Relaxed surfaces of YPd4Si2 (P42/mnm)

Miller indices refer to the conventional cell with roughly a = 7.9 Å, c = 3.7 Å. A slab's termination, or an adsorbate's site, needn't be the most stable one. Unless it was free, the lattice is the bulk crystal's, which may come from another functional.

A (211) slab (32 Pd, 16 Si and 8 Y atoms), relaxed in RPBE:
56
Lattice="8.7931 0 0 -3.191 10.451 0 0 0 24.7275" pbc="T T F"
Pd 2.588 9.658 7.715
Si 4.778 1.386 7.95
Si 0.392 1.254 8.083
Pd 4.3 7.22 8.197
Pd 2.56 2.285 8.311
Y 5.533 4.371 8.517
Pd -0.001 3.58 8.568
Pd 2.43 5.212 8.633
Pd -0.182 6.474 8.615
Y -0.333 9.612 8.62
Si 1.969 7.609 8.844
Pd 6.931 1.535 9.037
Si 6.471 7.378 9.154
Pd 5.407 9.664 9.208
Si 3.128 3.648 10.321
Pd 4.242 1.441 10.387
Pd 2.666 9.469 10.525
Si 7.555 3.351 10.601
Pd -1.659 5.783 10.936
Pd 0.931 4.571 11.014
Y 1.21 1.381 11.121
Y 3.981 6.63 11.052
Pd 0.909 7.424 11.113
Pd -1.774 8.64 11.264
Pd 5.308 3.816 11.509
Si 0.416 9.799 11.592
Si 4.797 9.568 11.716
Pd 6.845 1.369 11.927
Pd 2.764 3.563 12.801
Si 1.62 5.815 13.012
Si 6.002 5.584 13.136
Pd 4.301 1.116 13.218
Pd -0.601 6.743 13.463
Y -0.395 3.551 13.606
Pd 5.509 7.959 13.614
Pd 8.677 0.361 13.714
Y 2.437 8.753 13.675
Pd -0.717 9.601 13.792
Si 2.053 1.582 14.126
Pd 3.751 5.914 14.203
Pd 5.367 3.491 14.34
Si 6.48 1.285 14.406
Pd 1.01 5.719 15.519
Si -0.053 8.005 15.574
Pd 2.677 3.398 15.691
Si 4.449 7.774 15.883
Y 6.751 5.771 16.108
Pd -2.194 8.909 16.113
Pd 3.987 10.172 16.095
Y 4.076 0.562 16.211
Pd 0.816 1.353 16.159
Pd 7.048 2.648 16.416
Pd 2.118 8.163 16.53
Si 0.424 3.678 16.644
Si 4.831 3.546 16.778
Pd 3.83 5.725 17.013

A (211) slab with H added as an adsorbate (1 H, 32 Pd, 16 Si and 8 Y atoms), relaxed in RPBE with the first 28 atoms held:
57
Lattice="8.7931 0 0 -3.191 10.451 0 0 0 24.7275" pbc="T T F"
Pd 2.588 9.658 6.465
Si 4.778 1.386 6.7
Si 0.392 1.254 6.833
Pd 4.3 7.22 6.947
Pd 2.56 2.285 7.061
Pd -0.001 3.58 7.318
Y 5.533 4.371 7.267
Pd 2.43 5.212 7.383
Pd -0.182 6.474 7.365
Y -0.333 9.612 7.37
Si 1.969 7.609 7.594
Pd 6.931 1.535 7.787
Si 6.471 7.378 7.904
Pd 5.407 9.664 7.958
Pd 4.242 1.441 9.137
Si 3.128 3.648 9.071
Pd 2.666 9.469 9.275
Si 7.555 3.351 9.351
Pd -1.659 5.783 9.686
Pd 0.931 4.571 9.764
Y 3.981 6.63 9.802
Y 1.21 1.381 9.871
Pd 0.909 7.424 9.863
Pd -1.774 8.64 10.014
Pd 5.308 3.816 10.259
Si 0.416 9.799 10.342
Si 4.797 9.568 10.466
Pd 6.845 1.369 10.677
Pd 2.762 3.55 11.546
Si 1.632 5.811 11.75
Si 5.999 5.584 11.884
Pd 4.285 1.109 11.978
Pd -0.591 6.707 12.195
Y -0.386 3.524 12.367
Pd 5.547 7.972 12.41
Y 2.457 8.758 12.432
Pd 8.676 0.368 12.471
Pd -0.719 9.567 12.511
Si 2.037 1.567 12.875
Pd 3.757 5.922 12.936
Pd 5.373 3.483 13.081
Si 6.454 1.257 13.169
Pd 1.024 5.682 14.248
Si -0.04 7.948 14.282
Pd 2.708 3.384 14.415
Si 4.511 7.784 14.649
Y 6.751 5.759 14.859
Pd 3.991 10.163 14.858
Y 3.962 0.471 15.004
Pd 0.883 1.324 15.008
Pd -2.116 8.918 14.982
Pd 7.074 2.629 15.141
Pd 2.145 8.117 15.241
Si 0.442 3.653 15.379
Si 4.849 3.501 15.513
Pd 3.863 5.701 15.733
H -1.421 10.39 15.863

A (211) slab with H added as an adsorbate (1 H, 32 Pd, 16 Si and 8 Y atoms), relaxed in RPBE with the first 28 atoms held:
57
Lattice="8.7931 0 0 -3.191 10.451 0 0 0 24.7275" pbc="T T F"
Pd 2.588 9.658 6.465
Si 4.778 1.386 6.7
Si 0.392 1.254 6.833
Pd 4.3 7.22 6.947
Pd 2.56 2.285 7.061
Pd -0.001 3.58 7.318
Y 5.533 4.371 7.267
Pd 2.43 5.212 7.383
Pd -0.182 6.474 7.365
Y -0.333 9.612 7.37
Si 1.969 7.609 7.594
Pd 6.931 1.535 7.787
Si 6.471 7.378 7.904
Pd 5.407 9.664 7.958
Pd 4.242 1.441 9.137
Si 3.128 3.648 9.071
Pd 2.666 9.469 9.275
Si 7.555 3.351 9.351
Pd -1.659 5.783 9.686
Pd 0.931 4.571 9.764
Y 3.981 6.63 9.802
Y 1.21 1.381 9.871
Pd 0.909 7.424 9.863
Pd -1.774 8.64 10.014
Pd 5.308 3.816 10.259
Si 0.416 9.799 10.342
Si 4.797 9.568 10.466
Pd 6.845 1.369 10.677
Pd 2.763 3.539 11.539
Si 1.618 5.804 11.753
Si 6.006 5.569 11.885
Pd 4.302 1.096 11.968
Pd -0.607 6.728 12.199
Pd 5.502 7.953 12.364
Y 2.427 8.734 12.427
Pd 8.687 0.343 12.451
Y -0.329 3.535 12.513
Pd -0.716 9.583 12.542
Si 2.067 1.561 12.885
Pd 3.746 5.916 12.943
Si 6.489 1.279 13.137
Pd 5.349 3.481 13.063
Pd 1.013 5.738 14.264
Si -0.041 7.989 14.323
Pd 2.675 3.395 14.423
Si 4.44 7.78 14.64
Y 6.734 5.792 14.832
Pd -2.187 8.917 14.846
Pd 4 10.185 14.841
Pd 0.799 1.372 14.9
Y 4.098 0.576 14.96
Pd 7.045 2.656 15.145
Pd 2.113 8.21 15.306
Si 4.827 3.56 15.497
Si 0.489 3.714 15.609
Pd 3.795 5.72 15.74
H 0.671 3.882 17.105

A (211) slab with H added as an adsorbate (1 H, 32 Pd, 16 Si and 8 Y atoms), relaxed in RPBE with the first 28 atoms held:
57
Lattice="8.7931 0 0 -3.191 10.451 0 0 0 24.7275" pbc="T T F"
Pd 2.588 9.658 6.465
Si 4.778 1.386 6.7
Si 0.392 1.254 6.833
Pd 4.3 7.22 6.947
Pd 2.56 2.285 7.061
Pd -0.001 3.58 7.318
Y 5.533 4.371 7.267
Pd 2.43 5.212 7.383
Pd -0.182 6.474 7.365
Y -0.333 9.612 7.37
Si 1.969 7.609 7.594
Pd 6.931 1.535 7.787
Si 6.471 7.378 7.904
Pd 5.407 9.664 7.958
Pd 4.242 1.441 9.137
Si 3.128 3.648 9.071
Pd 2.666 9.469 9.275
Si 7.555 3.351 9.351
Pd -1.659 5.783 9.686
Pd 0.931 4.571 9.764
Y 3.981 6.63 9.802
Y 1.21 1.381 9.871
Pd 0.909 7.424 9.863
Pd -1.774 8.64 10.014
Pd 5.308 3.816 10.259
Si 0.416 9.799 10.342
Si 4.797 9.568 10.466
Pd 6.845 1.369 10.677
Pd 2.758 3.551 11.558
Si 1.617 5.811 11.764
Si 5.993 5.571 11.884
Pd 4.299 1.11 11.977
Pd -0.609 6.744 12.209
Pd 5.503 7.941 12.341
Y -0.391 3.548 12.356
Y 2.419 8.747 12.413
Pd 8.658 0.33 12.49
Pd -0.726 9.607 12.53
Si 2.043 1.577 12.901
Pd 3.742 5.908 12.958
Si 6.496 1.282 13.132
Pd 5.382 3.483 13.094
Pd 0.977 5.72 14.273
Si -0.068 8.022 14.31
Pd 2.616 3.41 14.469
Si 4.435 7.814 14.599
Y 6.738 5.794 14.841
Pd -2.211 8.935 14.825
Pd 0.764 1.384 14.914
Pd 3.95 10.206 14.933
Y 4.14 0.618 14.98
Pd 6.927 2.579 15.272
Pd 2.09 8.163 15.27
Si 0.308 3.694 15.383
Si 4.764 3.651 15.478
Pd 3.782 5.799 15.771
H 6.369 0.977 16.036

A (211) slab with CO added as an adsorbate (1 C, 1 O, 32 Pd, 16 Si and 8 Y atoms), relaxed in RPBE with the first 28 atoms held:
58
Lattice="8.7931 0 0 -3.191 10.451 0 0 0 24.7275" pbc="T T F"
Pd 2.588 9.658 6.465
Si 4.778 1.386 6.7
Si 0.392 1.254 6.833
Pd 4.3 7.22 6.947
Pd 2.56 2.285 7.061
Pd -0.001 3.58 7.318
Y 5.533 4.371 7.267
Pd 2.43 5.212 7.383
Pd -0.182 6.474 7.365
Y -0.333 9.612 7.37
Si 1.969 7.609 7.594
Pd 6.931 1.535 7.787
Si 6.471 7.378 7.904
Pd 5.407 9.664 7.958
Pd 4.242 1.441 9.137
Si 3.128 3.648 9.071
Pd 2.666 9.469 9.275
Si 7.555 3.351 9.351
Pd -1.659 5.783 9.686
Pd 0.931 4.571 9.764
Y 3.981 6.63 9.802
Y 1.21 1.381 9.871
Pd 0.909 7.424 9.863
Pd -1.774 8.64 10.014
Pd 5.308 3.816 10.259
Si 0.416 9.799 10.342
Si 4.797 9.568 10.466
Pd 6.845 1.369 10.677
Pd 2.757 3.541 11.548
Si 1.636 5.808 11.75
Si 5.999 5.591 11.884
Pd 4.294 1.109 11.974
Pd -0.591 6.71 12.187
Y -0.385 3.538 12.357
Pd 5.538 7.977 12.417
Y 2.448 8.758 12.436
Pd -0.095 0.39 12.461
Pd -0.721 9.571 12.522
Si 2.071 1.545 12.914
Pd 3.756 5.915 12.935
Si 6.48 1.272 13.147
Pd 5.368 3.487 13.073
Pd 1.015 5.684 14.246
Si -0.047 7.96 14.266
Pd 2.674 3.37 14.423
Si 4.469 7.761 14.642
Pd 3.953 10.154 14.83
Y 6.75 5.786 14.859
Pd -2.142 8.931 14.997
Y 4.12 0.542 15.078
Pd 0.831 1.302 15.065
Pd 7.054 2.633 15.146
Pd 2.126 8.103 15.25
Si 0.415 3.669 15.384
Si 4.84 3.55 15.489
Pd 3.806 5.702 15.744
C -1.449 10.361 16.281
O 2.697 0.017 17.031

A (211) slab with CO added as an adsorbate (1 C, 1 O, 32 Pd, 16 Si and 8 Y atoms), relaxed in RPBE with the first 28 atoms held:
58
Lattice="8.7931 0 0 -3.191 10.451 0 0 0 24.7275" pbc="T T F"
Pd 2.588 9.658 6.465
Si 4.778 1.386 6.7
Si 0.392 1.254 6.833
Pd 4.3 7.22 6.947
Pd 2.56 2.285 7.061
Pd -0.001 3.58 7.318
Y 5.533 4.371 7.267
Pd 2.43 5.212 7.383
Pd -0.182 6.474 7.365
Y -0.333 9.612 7.37
Si 1.969 7.609 7.594
Pd 6.931 1.535 7.787
Si 6.471 7.378 7.904
Pd 5.407 9.664 7.958
Pd 4.242 1.441 9.137
Si 3.128 3.648 9.071
Pd 2.666 9.469 9.275
Si 7.555 3.351 9.351
Pd -1.659 5.783 9.686
Pd 0.931 4.571 9.764
Y 3.981 6.63 9.802
Y 1.21 1.381 9.871
Pd 0.909 7.424 9.863
Pd -1.774 8.64 10.014
Pd 5.308 3.816 10.259
Si 0.416 9.799 10.342
Si 4.797 9.568 10.466
Pd 6.845 1.369 10.677
Pd 2.761 3.542 11.547
Si 1.635 5.803 11.75
Si 6.001 5.584 11.885
Pd 4.292 1.101 11.971
Pd -0.589 6.706 12.192
Y -0.389 3.53 12.358
Pd 5.544 7.969 12.415
Y 2.454 8.744 12.427
Pd -0.103 0.382 12.472
Pd -0.72 9.566 12.523
Si 2.054 1.547 12.89
Pd 3.759 5.912 12.933
Pd 5.37 3.478 13.076
Si 6.468 1.258 13.155
Pd 1.023 5.671 14.245
Si -0.037 7.947 14.277
Pd 2.678 3.347 14.425
Si 4.478 7.756 14.643
Pd 3.965 10.141 14.838
Y 6.75 5.761 14.86
Y 4.064 0.477 14.987
Pd -2.132 8.926 15.001
Pd 0.862 1.298 15.086
Pd 7.062 2.615 15.141
Pd 2.134 8.093 15.258
Si 0.421 3.656 15.386
Si 4.839 3.501 15.497
Pd 3.833 5.678 15.735
C -1.721 10.311 16.476
O -1.382 10.322 17.609

A (211) slab with CO added as an adsorbate (1 C, 1 O, 32 Pd, 16 Si and 8 Y atoms), relaxed in RPBE with the first 28 atoms held:
58
Lattice="8.7931 0 0 -3.191 10.451 0 0 0 24.7275" pbc="T T F"
Pd 2.588 9.658 6.465
Si 4.778 1.386 6.7
Si 0.392 1.254 6.833
Pd 4.3 7.22 6.947
Pd 2.56 2.285 7.061
Pd -0.001 3.58 7.318
Y 5.533 4.371 7.267
Pd 2.43 5.212 7.383
Pd -0.182 6.474 7.365
Y -0.333 9.612 7.37
Si 1.969 7.609 7.594
Pd 6.931 1.535 7.787
Si 6.471 7.378 7.904
Pd 5.407 9.664 7.958
Pd 4.242 1.441 9.137
Si 3.128 3.648 9.071
Pd 2.666 9.469 9.275
Si 7.555 3.351 9.351
Pd -1.659 5.783 9.686
Pd 0.931 4.571 9.764
Y 3.981 6.63 9.802
Y 1.21 1.381 9.871
Pd 0.909 7.424 9.863
Pd -1.774 8.64 10.014
Pd 5.308 3.816 10.259
Si 0.416 9.799 10.342
Si 4.797 9.568 10.466
Pd 6.845 1.369 10.677
Pd 2.778 3.569 11.538
Si 1.654 5.805 11.788
Si 5.99 5.58 11.889
Pd 4.291 1.111 11.972
Pd -0.602 6.732 12.2
Pd 5.474 7.942 12.339
Y -0.385 3.553 12.354
Y 2.421 8.746 12.42
Pd 8.677 0.352 12.465
Pd -0.724 9.59 12.534
Si 2.049 1.579 12.873
Si 6.482 1.277 13.149
Pd 5.383 3.475 13.067
Pd 3.762 5.886 13.124
Pd 0.985 5.729 14.275
Si -0.07 7.998 14.311
Pd 2.655 3.422 14.403
Si 4.423 7.794 14.615
Pd -2.212 8.908 14.841
Pd 3.974 10.18 14.85
Pd 0.819 1.356 14.913
Y 6.73 5.775 14.859
Y 4.063 0.551 14.958
Pd 7.044 2.651 15.164
Pd 2.094 8.166 15.292
Si 0.417 3.681 15.388
Si 4.799 3.517 15.475
Pd 3.813 5.753 15.94
C 3.944 6.114 17.845
O 4.144 6.323 18.964
